Relaxed structures: P-31m BaSb2O6(10-11) on Fd-3m Si(110)

2 cells of BaSb2O6(10-11) on 4 of Si(110), with [1-210] along [001]; the film is strained by +4.2% and +2.2% in the plane and −2.6% along its normal. The learned potential PET-MAD placed the film on the substrate, for up to three pairs of terminations. DFT then relaxed up to 6 Å on each side of the interface, with the rest of the substrate held and the rest of the film rigid, and the same atoms of each slab alone.

The interface (12 Ba, 8 H, 72 O, 24 Sb and 96 Si atoms), relaxed in r2SCAN+rVV10:
212
Lattice="0 5.431 0 -15.3612 0 0 0 0 57.6" pbc="T T F"
H -15.353 2.223 6.946
H -11.513 2.223 6.946
H -7.673 2.223 6.946
H -3.832 2.223 6.946
H -13.43 4.58 6.946
H -9.589 4.58 6.946
H -5.749 4.58 6.946
H -1.909 4.58 6.946
Si -13.434 0.02 8.162
Si -9.593 0.02 8.162
Si -5.753 0.02 8.162
Si -1.913 0.02 8.162
Si -15.353 1.355 8.163
Si -11.513 1.355 8.163
Si -7.672 1.355 8.163
Si -3.832 1.355 8.163
Si -15.355 2.723 10.062
Si -11.515 2.723 10.062
Si -7.675 2.723 10.062
Si -3.834 2.723 10.062
Si -13.434 4.077 10.061
Si -9.594 4.077 10.061
Si -5.754 4.077 10.061
Si -1.913 4.077 10.061
Si -13.439 0.004 11.976
Si -9.598 0.004 11.976
Si -5.758 0.004 11.976
Si -1.918 0.004 11.976
Si -15.357 1.359 11.975
Si -11.517 1.359 11.975
Si -7.677 1.359 11.975
Si -3.836 1.359 11.975
Si -11.521 2.716 13.889
Si -7.681 2.716 13.889
Si -3.84 2.716 13.889
Si 0 2.716 13.889
Si -13.441 4.073 13.889
Si -9.601 4.073 13.889
Si -5.76 4.073 13.889
Si -1.92 4.073 13.889
Si -13.441 0 15.81
Si -9.601 0 15.81
Si -5.76 0 15.81
Si -1.92 0 15.81
Si -11.521 1.358 15.81
Si -7.681 1.358 15.81
Si -3.84 1.358 15.81
Si 0 1.358 15.81
Si -11.521 2.716 17.73
Si -7.681 2.716 17.73
Si -3.84 2.716 17.73
Si 0 2.716 17.73
Si -13.441 4.073 17.73
Si -9.601 4.073 17.73
Si -5.76 4.073 17.73
Si -1.92 4.073 17.73
Si -13.441 0 19.65
Si -9.601 0 19.65
Si -5.76 0 19.65
Si -1.92 0 19.65
Si -11.521 1.358 19.65
Si -7.681 1.358 19.65
Si -3.84 1.358 19.65
Si 0 1.358 19.65
Si -11.521 2.716 21.57
Si -7.681 2.716 21.57
Si -3.84 2.716 21.57
Si 0 2.716 21.57
Si -13.441 4.073 21.57
Si -9.601 4.073 21.57
Si -5.76 4.073 21.57
Si -1.92 4.073 21.57
Si -13.441 0 23.49
Si -9.601 0 23.49
Si -5.76 0 23.49
Si -1.92 0 23.49
Si -11.521 1.358 23.49
Si -7.681 1.358 23.49
Si -3.84 1.358 23.49
Si 0 1.358 23.49
Si -15.355 2.693 25.441
Si -11.522 2.733 25.411
Si -7.682 2.674 25.422
Si -3.851 2.767 25.373
Si -13.469 4.076 25.424
Si -9.573 4.055 25.41
Si -5.794 4.082 25.439
Si -1.891 4.075 25.394
Si -11.485 1.232 27.219
Si -3.85 1.325 27.219
Si -13.48 0.043 27.34
Si -1.886 0.063 27.255
Si -5.798 0.027 27.372
Si -7.714 1.404 27.405
Si -9.575 5.345 27.37
Si -0.001 1.493 27.482
Si -3.831 2.893 28.906
Si -13.468 3.839 29.009
Si -11.589 2.469 29.15
Si -1.957 4.28 29.243
Si -9.647 3.909 29.266
Si -5.799 4.091 29.319
Si -7.676 2.658 29.389
Si -0.103 2.707 29.569
O -2.274 5.343 30.435
O -11.916 1.593 30.548
O -9.911 4.769 30.692
O -5.419 4.952 30.748
Sb -11.916 4.881 31.237
Sb -4.124 1.527 31.28
O -5.823 2.407 32.004
O -13.64 0.227 32.083
Ba -8.612 1.407 32.262
O -3.394 3.07 32.429
Ba -0.865 4.483 32.351
Sb -5.104 4.145 32.617
Sb -12.728 1.802 32.738
O -11.735 3.444 32.749
O -11.154 0.572 32.77
O -3.983 0.343 32.861
O -6.871 5.024 33.047
O -14.518 2.615 33.148
O -8.104 2.979 34.438
O -0.433 0.368 34.479
O -5.2 3.903 34.595
O -12.842 1.447 34.692
Sb -14.73 1.983 35.024
Sb -7.05 4.624 34.974
O -8.74 0.286 35.168
O -1.081 3.045 35.178
Ba -3.711 1.81 35.436
Ba -11.387 4.638 35.394
O -6.354 0.874 35.839
O -14.047 3.646 35.91
Sb -8.058 1.945 36.128
Sb -0.378 4.661 36.128
O -9.915 2.584 36.581
O -2.235 5.3 36.581
O -14.726 0.885 36.666
O -7.046 3.601 36.666
O -11.083 0.304 37.936
O -3.403 3.02 37.936
O -8.209 1.319 38.021
O -0.528 4.035 38.021
Sb -10.067 1.957 38.472
Sb -2.386 4.672 38.472
O -4.087 0.292 38.733
O -11.767 3.008 38.733
Ba -14.398 1.955 39.049
Ba -6.718 4.67 39.049
O -1.669 0.894 39.369
O -9.35 3.61 39.369
Sb -3.371 1.945 39.628
Sb -11.052 4.661 39.628
O -5.228 2.584 40.08
O -12.908 5.3 40.08
O -10.039 0.885 40.165
O -2.358 3.601 40.165
O -6.396 0.304 41.436
O -14.076 3.02 41.436
O -3.522 1.319 41.52
O -11.202 4.035 41.52
Sb -5.379 1.957 41.972
Sb -13.06 4.672 41.972
O -14.761 0.292 42.233
O -7.08 3.008 42.233
Ba -9.711 1.955 42.548
Ba -2.03 4.67 42.548
O -12.343 0.894 42.868
O -4.663 3.61 42.868
Sb -14.045 1.945 43.127
Sb -6.364 4.661 43.127
O -0.54 2.584 43.58
O -8.221 5.3 43.58
O -5.352 0.885 43.664
O -13.032 3.601 43.664
O -1.708 0.304 44.935
O -9.389 3.02 44.935
O -14.195 1.319 45.02
O -6.515 4.035 45.02
Sb -0.692 1.957 45.471
Sb -8.373 4.672 45.471
O -10.073 0.292 45.732
O -2.393 3.008 45.732
Ba -5.018 1.935 46.008
Ba -12.698 4.651 46.008
O -7.663 0.899 46.386
O -15.344 3.614 46.386
Sb -9.352 1.955 46.642
Sb -1.672 4.671 46.642
O -11.155 2.684 47.07
O -3.475 5.399 47.07
O -0.655 0.911 47.184
O -8.336 3.626 47.184
O -12.403 0.478 48.241
O -4.722 3.194 48.241
O -9.525 1.396 48.566
O -1.844 4.112 48.566
O -5.444 0.389 49.025
Sb -11.386 2.082 48.967
O -13.125 3.105 49.025
Sb -3.706 4.798 48.967
Ba -0.211 1.983 49.528
Ba -7.892 4.698 49.528
O -3.144 1.072 49.895
Sb -4.854 2.131 49.882
O -10.825 3.788 49.895
Sb -12.535 4.847 49.882
O -6.581 2.475 50.519
O -14.262 5.191 50.519
O -11.548 0.999 50.61
O -3.867 3.714 50.61

The strained slab of P-31m BaSb2O6(10-11) alone (12 Ba, 72 O and 24 Sb atoms), relaxed in r2SCAN+rVV10:
108
Lattice="0 5.431 0 -15.3612 0 0 0 0 33.6" pbc="T T F"
O -4.922 0.187 7.013
O -12.603 2.903 7.012
O -2.215 1.407 7.103
O -9.896 4.123 7.103
O -13.313 0.116 7.709
Sb -3.932 1.762 7.739
O -5.632 2.831 7.71
Sb -11.612 4.477 7.739
Ba -8.546 1.9 8.078
Ba -0.866 4.616 8.078
O -11.018 0.79 8.59
Sb -12.751 1.811 8.644
O -3.338 3.505 8.59
Sb -5.07 4.527 8.645
O -14.615 2.485 9.038
O -6.935 5.201 9.038
O -4.067 0.705 9.376
O -11.747 3.42 9.376
O -0.438 0.273 10.426
O -8.119 2.988 10.426
O -12.987 1.207 10.531
O -5.306 3.922 10.531
Sb -14.786 1.938 10.96
Sb -7.106 4.654 10.96
O -8.787 0.288 11.214
O -1.106 3.004 11.214
Ba -3.746 1.975 11.598
Ba -11.427 4.691 11.598
O -6.385 0.875 11.858
O -14.066 3.591 11.858
Sb -8.07 1.942 12.131
Sb -0.389 4.657 12.131
O -9.926 2.581 12.584
O -2.246 5.296 12.584
O -14.738 0.882 12.669
O -7.057 3.597 12.669
O -11.095 0.301 13.939
O -3.414 3.016 13.939
O -8.22 1.315 14.024
O -0.54 4.031 14.024
Sb -10.078 1.953 14.475
Sb -2.397 4.669 14.475
O -4.098 0.289 14.736
O -11.779 3.004 14.736
Ba -14.409 1.951 15.052
Ba -6.729 4.667 15.052
O -1.681 0.891 15.372
O -9.361 3.606 15.372
Sb -3.382 1.942 15.631
Sb -11.063 4.657 15.631
O -5.239 2.581 16.083
O -12.92 5.296 16.083
O -10.05 0.882 16.168
O -2.37 3.597 16.168
O -6.407 0.301 17.439
O -14.088 3.016 17.439
O -3.533 1.315 17.523
O -11.213 4.031 17.523
Sb -5.391 1.953 17.975
Sb -13.071 4.669 17.975
O -14.772 0.289 18.236
O -7.091 3.004 18.236
Ba -9.722 1.951 18.551
Ba -2.042 4.667 18.551
O -12.355 0.891 18.871
O -4.674 3.606 18.871
Sb -14.056 1.942 19.13
Sb -6.375 4.657 19.13
O -0.552 2.581 19.583
O -8.232 5.296 19.583
O -5.363 0.882 19.667
O -13.043 3.597 19.667
O -1.72 0.301 20.938
O -9.4 3.016 20.938
O -14.207 1.315 21.023
O -6.526 4.031 21.023
Sb -0.703 1.953 21.474
Sb -8.384 4.669 21.474
O -10.085 0.289 21.735
O -2.404 3.004 21.735
Ba -5.029 1.932 22.012
Ba -12.71 4.647 22.012
O -7.674 0.895 22.389
O -15.355 3.611 22.389
Sb -9.364 1.952 22.645
Sb -1.683 4.667 22.645
O -11.167 2.68 23.073
O -3.486 5.396 23.073
O -0.667 0.907 23.187
O -8.347 3.623 23.187
O -12.414 0.475 24.244
O -4.734 3.19 24.244
O -9.536 1.393 24.568
O -1.855 4.108 24.568
O -5.456 0.386 25.028
Sb -11.398 2.079 24.97
O -13.136 3.101 25.028
Sb -3.717 4.794 24.97
Ba -0.223 1.979 25.53
Ba -7.903 4.695 25.53
O -3.156 1.069 25.898
Sb -4.866 2.128 25.885
O -10.836 3.784 25.898
Sb -12.546 4.843 25.885
O -6.593 2.472 26.522
O -14.273 5.187 26.522
O -11.559 0.995 26.613
O -3.879 3.711 26.613
